Relaxed point defects in Hf5Ti2Sc2N10 (C2/m)

Each is one defect in a periodic cell, named by the atoms that it adds and removes. Nearby atoms may have rearranged, and its site needn't be the most stable one. Unless it was free, the lattice is the bulk crystal's, which may come from another functional.

One interstitial He atom (HeHf10N20Sc4Ti4), relaxed in r2SCAN with the lattice free:
39
Lattice="5.217 -1.5783 -0.0076 -0.001 6.31 0.0003 2.8021 1.5776 13.4394" pbc="T T T"
He 5.216 1.576 -0.008
N 1.772 1.586 0.834
N 1.768 4.744 0.834
Hf 3.154 0.006 1.257
Hf 3.153 3.17 1.253
N 4.473 4.742 2.139
N 4.458 1.587 2.182
Hf 0.731 1.586 2.671
Hf 0.727 4.744 2.673
N 2.157 0.01 3.361
N 2.157 3.167 3.362
Ti 3.515 1.589 4.074
Ti 3.513 4.745 4.076
N 4.925 0.009 4.688
N 4.925 3.167 4.688
Sc 1.15 3.166 5.379
Sc 1.151 6.321 5.378
N 2.613 1.587 6.022
N 2.613 4.742 6.02
Hf 4.01 0.01 6.716
Hf 4.009 3.165 6.716
N 5.405 1.589 7.412
N 5.405 4.743 7.41
Sc 6.867 0.009 8.054
Sc 6.868 3.165 8.053
N 3.093 3.164 8.744
N 3.093 6.321 8.744
Ti 4.505 1.586 9.357
Ti 4.502 4.742 9.359
N 5.861 3.163 10.071
N 5.861 6.321 10.071
Hf 7.291 1.586 10.759
Hf 7.287 4.745 10.761
N 3.56 4.743 11.25
N 3.544 1.588 11.293
Hf 4.866 3.16 12.179
Hf 4.864 6.324 12.175
N 6.248 1.585 12.597
N 6.248 4.744 12.599
